Relaxed surfaces of CoNi2Si6 (Immm)

Miller indices refer to the conventional cell with roughly a = 3.8 Å, b = 11.3 Å, c = 5.3 Å. A slab's termination, or an adsorbate's site, needn't be the most stable one. Unless it was free, the lattice is the bulk crystal's, which may come from another functional.

A (031) slab (3 Co, 6 Ni and 18 Si atoms), relaxed in r2SCAN:
27
Lattice="3.7828 0 0 1.8914 9.8083 0 0 0 21.7565" pbc="T T F"
Si 1.891 3.222 7.123
Si 3.783 6.543 7.08
Si 3.783 0.043 7.156
Co 1.891 1.081 7.832
Ni 3.782 4.365 7.763
Ni 1.89 7.615 7.766
Si 3.782 8.71 8.531
Si 3.782 2.179 8.553
Si 1.891 5.437 8.563
Si 1.891 1.088 10.082
Si 3.782 4.378 10.094
Si 1.891 7.599 10.086
Ni 3.783 2.184 10.889
Co 1.891 5.444 10.878
Ni 3.783 8.704 10.867
Si 1.892 3.289 11.67
Si 3.783 6.511 11.662
Si 1.892 9.801 11.674
Si 3.783 2.179 13.226
Si 1.892 5.452 13.194
Si 3.783 8.71 13.204
Co 0.001 -0.001 13.924
Ni 1.892 3.274 13.99
Ni 3.784 6.523 13.993
Si 1.892 1.038 14.6
Si 1.892 7.666 14.633
Si 3.783 4.345 14.677

A (031) slab with H added as an adsorbate (6 Co, 1 H, 12 Ni and 36 Si atoms), relaxed in r2SCAN with the first 30 atoms held:
55
Lattice="7.5656 0 0 1.8914 9.8083 0 0 0 21.7565" pbc="T T F"
Si 3.783 6.543 5.83
Si 7.565 6.543 5.83
Si 3.783 0.043 5.906
Si 7.565 0.043 5.906
Si 1.891 3.222 5.873
Si 5.674 3.222 5.873
Ni 3.782 4.365 6.513
Ni 7.564 4.365 6.513
Ni 1.89 7.615 6.516
Ni 5.673 7.615 6.516
Co 1.891 1.081 6.582
Co 5.674 1.081 6.582
Si 3.782 2.179 7.303
Si 7.565 2.179 7.303
Si 1.891 5.437 7.313
Si 5.674 5.437 7.313
Si 3.782 8.71 7.281
Si 7.565 8.71 7.281
Si 1.891 1.088 8.832
Si 5.674 1.088 8.832
Si 3.782 4.378 8.844
Si 7.565 4.378 8.844
Si 1.891 7.599 8.836
Si 5.674 7.599 8.836
Ni 3.783 2.184 9.639
Ni 7.566 2.184 9.639
Co 1.891 5.444 9.628
Co 5.674 5.444 9.628
Ni 3.783 8.704 9.617
Ni 7.566 8.704 9.617
Si 1.891 3.29 10.404
Si 5.675 3.291 10.403
Si 3.782 6.508 10.398
Si 7.566 6.507 10.403
Si 1.892 9.799 10.429
Si 5.675 9.801 10.405
Si 3.761 2.194 11.946
Si 1.892 5.435 11.937
Si 5.676 5.436 11.942
Si 7.566 8.7 11.942
Si 7.562 2.174 11.964
Si 3.778 8.709 11.958
Co 3.792 0.001 12.659
Ni 1.88 3.267 12.74
Ni 5.673 3.256 12.733
Ni 3.789 6.518 12.73
Ni 7.569 6.525 12.746
Co 1.894 9.798 12.754
Si 1.931 1.055 13.318
Si 5.636 1.072 13.306
Si 1.908 7.619 13.349
Si 3.784 4.346 13.406
Si 7.562 4.354 13.406
Si 5.678 7.667 13.35
H 6.912 0.33 14.16

A (031) slab with H added as an adsorbate (6 Co, 1 H, 12 Ni and 36 Si atoms), relaxed in r2SCAN with the first 30 atoms held:
55
Lattice="7.5656 0 0 1.8914 9.8083 0 0 0 21.7565" pbc="T T F"
Si 3.783 6.543 5.83
Si 7.565 6.543 5.83
Si 3.783 0.043 5.906
Si 7.565 0.043 5.906
Si 1.891 3.222 5.873
Si 5.674 3.222 5.873
Ni 3.782 4.365 6.513
Ni 7.564 4.365 6.513
Ni 1.89 7.615 6.516
Ni 5.673 7.615 6.516
Co 1.891 1.081 6.582
Co 5.674 1.081 6.582
Si 3.782 2.179 7.303
Si 7.565 2.179 7.303
Si 1.891 5.437 7.313
Si 5.674 5.437 7.313
Si 3.782 8.71 7.281
Si 7.565 8.71 7.281
Si 1.891 1.088 8.832
Si 5.674 1.088 8.832
Si 3.782 4.378 8.844
Si 7.565 4.378 8.844
Si 1.891 7.599 8.836
Si 5.674 7.599 8.836
Ni 3.783 2.184 9.639
Ni 7.566 2.184 9.639
Co 1.891 5.444 9.628
Co 5.674 5.444 9.628
Ni 3.783 8.704 9.617
Ni 7.566 8.704 9.617
Si 1.892 3.284 10.409
Si 5.674 3.285 10.403
Si 3.782 6.512 10.412
Si 7.567 6.51 10.394
Si 1.893 9.803 10.41
Si 5.672 9.802 10.416
Si 1.9 5.439 11.936
Si 3.782 8.698 11.943
Si 7.548 8.721 11.922
Si 3.785 2.16 11.967
Si 7.57 2.16 11.97
Si 5.681 5.444 11.95
Ni 1.896 3.264 12.738
Ni 5.685 3.259 12.721
Ni 7.588 6.522 12.727
Co 1.892 9.783 12.665
Co 5.666 9.796 12.678
Ni 3.801 6.511 12.822
Si 1.89 1.04 13.33
Si 5.681 1.035 13.334
Si 5.731 7.668 13.349
Si 3.803 4.294 13.397
Si 7.573 4.344 13.399
Si 1.856 7.681 13.359
H 3.081 6.954 14.212

A (031) slab with S added as an adsorbate (6 Co, 12 Ni, 1 S and 36 Si atoms), relaxed in r2SCAN with the first 30 atoms held:
55
Lattice="7.5656 0 0 1.8914 9.8083 0 0 0 21.7565" pbc="T T F"
Si 3.783 6.543 5.83
Si 7.565 6.543 5.83
Si 3.783 0.043 5.906
Si 7.565 0.043 5.906
Si 1.891 3.222 5.873
Si 5.674 3.222 5.873
Ni 3.782 4.365 6.513
Ni 7.564 4.365 6.513
Ni 1.89 7.615 6.516
Ni 5.673 7.615 6.516
Co 1.891 1.081 6.582
Co 5.674 1.081 6.582
Si 3.782 2.179 7.303
Si 7.565 2.179 7.303
Si 1.891 5.437 7.313
Si 5.674 5.437 7.313
Si 3.782 8.71 7.281
Si 7.565 8.71 7.281
Si 1.891 1.088 8.832
Si 5.674 1.088 8.832
Si 3.782 4.378 8.844
Si 7.565 4.378 8.844
Si 1.891 7.599 8.836
Si 5.674 7.599 8.836
Ni 3.783 2.184 9.639
Ni 7.566 2.184 9.639
Co 1.891 5.444 9.628
Co 5.674 5.444 9.628
Ni 3.783 8.704 9.617
Ni 7.566 8.704 9.617
Si 1.892 3.283 10.384
Si 3.786 6.505 10.418
Si 7.564 6.508 10.423
Si 1.891 9.8 10.432
Si 5.675 9.799 10.426
Si 5.675 3.303 10.48
Si 1.895 5.439 11.919
Si 5.677 5.473 11.924
Si 3.786 8.67 11.941
Si 3.825 2.178 11.984
Si 7.529 2.185 11.986
Si 7.569 8.682 11.956
Ni 1.897 3.202 12.648
Co 5.69 9.792 12.68
Co 9.449 9.802 12.69
Ni 3.772 6.508 12.753
Ni 7.584 6.503 12.754
Ni 5.676 3.314 12.858
Si 1.899 0.968 13.288
Si 5.676 1.043 13.377
Si 5.682 7.646 13.414
Si 1.894 7.661 13.407
Si 3.703 4.373 13.549
Si 7.656 4.37 13.55
S 1.896 3.746 14.869

A (031) slab with S added as an adsorbate (6 Co, 12 Ni, 1 S and 36 Si atoms), relaxed in r2SCAN with the first 30 atoms held:
55
Lattice="7.5656 0 0 1.8914 9.8083 0 0 0 21.7565" pbc="T T F"
Si 3.783 6.543 5.83
Si 7.565 6.543 5.83
Si 3.783 0.043 5.906
Si 7.565 0.043 5.906
Si 1.891 3.222 5.873
Si 5.674 3.222 5.873
Ni 3.782 4.365 6.513
Ni 7.564 4.365 6.513
Ni 1.89 7.615 6.516
Ni 5.673 7.615 6.516
Co 1.891 1.081 6.582
Co 5.674 1.081 6.582
Si 3.782 2.179 7.303
Si 7.565 2.179 7.303
Si 1.891 5.437 7.313
Si 5.674 5.437 7.313
Si 3.782 8.71 7.281
Si 7.565 8.71 7.281
Si 1.891 1.088 8.832
Si 5.674 1.088 8.832
Si 3.782 4.378 8.844
Si 7.565 4.378 8.844
Si 1.891 7.599 8.836
Si 5.674 7.599 8.836
Ni 3.783 2.184 9.639
Ni 7.566 2.184 9.639
Co 1.891 5.444 9.628
Co 5.674 5.444 9.628
Ni 3.783 8.704 9.617
Ni 7.566 8.704 9.617
Si 1.889 3.28 10.444
Si 5.674 3.29 10.422
Si 3.784 6.508 10.418
Si 7.576 6.515 10.443
Si 5.674 9.802 10.422
Si 9.448 9.805 10.399
Si 3.769 8.712 11.923
Si 3.783 2.189 11.954
Si 7.574 2.189 11.975
Si 1.911 5.4 11.952
Si 5.696 5.467 11.956
Si 7.563 8.694 11.954
Co 7.504 0.035 12.625
Ni 5.683 3.296 12.742
Ni 3.795 6.53 12.747
Co 5.661 9.798 12.672
Ni 1.899 3.213 12.8
Ni 7.621 6.533 12.806
Si 5.606 1.077 13.291
Si 3.786 4.356 13.446
Si 5.689 7.663 13.388
Si 1.882 0.955 13.476
Si 7.584 4.344 13.452
Si 1.974 7.717 13.495
S 2.358 9.526 14.844

A (031) slab with S added as an adsorbate (6 Co, 12 Ni, 1 S and 36 Si atoms), relaxed in r2SCAN with the first 30 atoms held:
55
Lattice="7.5656 0 0 1.8914 9.8083 0 0 0 21.7565" pbc="T T F"
Si 3.783 6.543 5.83
Si 7.565 6.543 5.83
Si 3.783 0.043 5.906
Si 7.565 0.043 5.906
Si 1.891 3.222 5.873
Si 5.674 3.222 5.873
Ni 3.782 4.365 6.513
Ni 7.564 4.365 6.513
Ni 1.89 7.615 6.516
Ni 5.673 7.615 6.516
Co 1.891 1.081 6.582
Co 5.674 1.081 6.582
Si 3.782 2.179 7.303
Si 7.565 2.179 7.303
Si 1.891 5.437 7.313
Si 5.674 5.437 7.313
Si 3.782 8.71 7.281
Si 7.565 8.71 7.281
Si 1.891 1.088 8.832
Si 5.674 1.088 8.832
Si 3.782 4.378 8.844
Si 7.565 4.378 8.844
Si 1.891 7.599 8.836
Si 5.674 7.599 8.836
Ni 3.783 2.184 9.639
Ni 7.566 2.184 9.639
Co 1.891 5.444 9.628
Co 5.674 5.444 9.628
Ni 3.783 8.704 9.617
Ni 7.566 8.704 9.617
Si 1.893 3.283 10.425
Si 5.674 3.29 10.429
Si 3.786 6.51 10.422
Si 7.564 6.51 10.423
Si 1.891 9.804 10.422
Si 5.675 9.799 10.432
Si 1.897 5.415 11.938
Si 5.675 5.46 11.949
Si 3.777 8.709 11.948
Si 3.786 2.189 11.957
Si 7.566 2.194 11.975
Si 7.578 8.702 11.951
Co 7.565 0.052 12.667
Co 5.679 9.801 12.688
Ni 1.897 3.254 12.755
Ni 5.673 3.282 12.759
Ni 3.775 6.532 12.75
Ni 7.582 6.525 12.756
Si 1.924 1.044 13.367
Si 5.645 1.055 13.351
Si 3.78 4.365 13.444
Si 7.576 4.359 13.444
Si 5.678 7.658 13.395
Si 1.899 7.649 13.488
S 1.919 9.229 14.907

A (031) slab (6 Co, 12 Ni and 36 Si atoms), relaxed in HSE06+D4 with the first 30 atoms held:
54
Lattice="7.5656 0 0 1.8914 9.8083 0 0 0 21.7565" pbc="T T F"
Si 3.783 6.543 5.83
Si 7.565 6.543 5.83
Si 3.783 0.043 5.906
Si 7.565 0.043 5.906
Si 1.891 3.222 5.873
Si 5.674 3.222 5.873
Ni 3.782 4.365 6.513
Ni 7.564 4.365 6.513
Ni 1.89 7.615 6.516
Ni 5.673 7.615 6.516
Co 1.891 1.081 6.582
Co 5.674 1.081 6.582
Si 3.782 2.179 7.303
Si 7.565 2.179 7.303
Si 1.891 5.437 7.313
Si 5.674 5.437 7.313
Si 3.782 8.71 7.281
Si 7.565 8.71 7.281
Si 1.891 1.088 8.832
Si 5.674 1.088 8.832
Si 3.782 4.378 8.844
Si 7.565 4.378 8.844
Si 1.891 7.599 8.836
Si 5.674 7.599 8.836
Ni 3.783 2.184 9.639
Ni 7.566 2.184 9.639
Co 1.891 5.444 9.628
Co 5.674 5.444 9.628
Ni 3.783 8.704 9.617
Ni 7.566 8.704 9.617
Si 1.886 3.286 10.393
Si 5.669 3.286 10.393
Si 3.778 6.507 10.387
Si 7.561 6.507 10.387
Si 5.67 9.797 10.393
Si 9.452 9.797 10.393
Si 3.773 2.179 11.942
Si 7.556 2.179 11.942
Si 1.883 5.447 11.912
Si 5.666 5.447 11.912
Si 3.773 8.704 11.914
Si 7.556 8.704 11.914
Co 5.665 9.804 12.616
Co 9.448 9.804 12.616
Ni 1.881 3.268 12.7
Ni 5.664 3.268 12.7
Ni 3.774 6.52 12.705
Ni 7.557 6.52 12.705
Si 1.886 1.032 13.281
Si 5.669 1.032 13.281
Si 1.887 7.678 13.323
Si 5.67 7.678 13.323
Si 3.776 4.343 13.369
Si 7.558 4.343 13.369

A (031) slab with H added as an adsorbate (6 Co, 1 H, 12 Ni and 36 Si atoms), relaxed in HSE06+D4 with the first 30 atoms held:
55
Lattice="7.5656 0 0 1.8914 9.8083 0 0 0 21.7565" pbc="T T F"
Si 3.783 6.543 5.83
Si 7.565 6.543 5.83
Si 3.783 0.043 5.906
Si 7.565 0.043 5.906
Si 1.891 3.222 5.873
Si 5.674 3.222 5.873
Ni 3.782 4.365 6.513
Ni 7.564 4.365 6.513
Ni 1.89 7.615 6.516
Ni 5.673 7.615 6.516
Co 1.891 1.081 6.582
Co 5.674 1.081 6.582
Si 3.782 2.179 7.303
Si 7.565 2.179 7.303
Si 1.891 5.437 7.313
Si 5.674 5.437 7.313
Si 3.782 8.71 7.281
Si 7.565 8.71 7.281
Si 1.891 1.088 8.832
Si 5.674 1.088 8.832
Si 3.782 4.378 8.844
Si 7.565 4.378 8.844
Si 1.891 7.599 8.836
Si 5.674 7.599 8.836
Ni 3.783 2.184 9.639
Ni 7.566 2.184 9.639
Co 1.891 5.444 9.628
Co 5.674 5.444 9.628
Ni 3.783 8.704 9.617
Ni 7.566 8.704 9.617
Si 1.886 3.29 10.38
Si 5.668 3.29 10.38
Si 3.776 6.508 10.374
Si 7.561 6.505 10.379
Si 5.669 9.8 10.375
Si 9.454 9.798 10.402
Si 3.75 2.207 11.914
Si 7.553 2.185 11.932
Si 1.886 5.435 11.904
Si 5.669 5.438 11.91
Si 3.769 8.716 11.919
Si 7.558 8.704 11.904
Co 3.782 0.007 12.602
Ni 1.866 3.267 12.699
Ni 5.66 3.256 12.694
Ni 3.779 6.524 12.689
Ni 7.559 6.529 12.708
Co 9.446 9.802 12.698
Si 1.92 1.045 13.249
Si 5.627 1.058 13.23
Si 3.77 4.343 13.347
Si 7.547 4.349 13.345
Si 1.896 7.626 13.279
Si 5.665 7.674 13.281
H 6.91 0.332 14.099

A (031) slab with S added as an adsorbate (6 Co, 12 Ni, 1 S and 36 Si atoms), relaxed in HSE06+D4 with the first 30 atoms held:
55
Lattice="7.5656 0 0 1.8914 9.8083 0 0 0 21.7565" pbc="T T F"
Si 3.783 6.543 5.83
Si 7.565 6.543 5.83
Si 3.783 0.043 5.906
Si 7.565 0.043 5.906
Si 1.891 3.222 5.873
Si 5.674 3.222 5.873
Ni 3.782 4.365 6.513
Ni 7.564 4.365 6.513
Ni 1.89 7.615 6.516
Ni 5.673 7.615 6.516
Co 1.891 1.081 6.582
Co 5.674 1.081 6.582
Si 3.782 2.179 7.303
Si 7.565 2.179 7.303
Si 1.891 5.437 7.313
Si 5.674 5.437 7.313
Si 3.782 8.71 7.281
Si 7.565 8.71 7.281
Si 1.891 1.088 8.832
Si 5.674 1.088 8.832
Si 3.782 4.378 8.844
Si 7.565 4.378 8.844
Si 1.891 7.599 8.836
Si 5.674 7.599 8.836
Ni 3.783 2.184 9.639
Ni 7.566 2.184 9.639
Co 1.891 5.444 9.628
Co 5.674 5.444 9.628
Ni 3.783 8.704 9.617
Ni 7.566 8.704 9.617
Si 1.886 3.279 10.412
Si 5.67 3.286 10.394
Si 3.782 6.505 10.388
Si 7.571 6.51 10.419
Si 5.672 9.8 10.389
Si 9.443 9.803 10.355
Si 3.774 2.198 11.923
Si 7.568 2.197 11.941
Si 1.907 5.393 11.92
Si 5.692 5.465 11.923
Si 3.765 8.71 11.887
Si 7.549 8.692 11.913
Co 7.494 0.034 12.555
Co 5.654 9.797 12.618
Ni 5.679 3.296 12.705
Ni 3.79 6.529 12.707
Ni 1.89 3.207 12.764
Ni 7.62 6.536 12.772
Si 5.604 1.066 13.214
Si 5.683 7.669 13.331
Si 1.87 0.945 13.405
Si 7.578 4.342 13.397
Si 3.781 4.353 13.394
Si 1.973 7.738 13.428
S 2.337 9.548 14.753
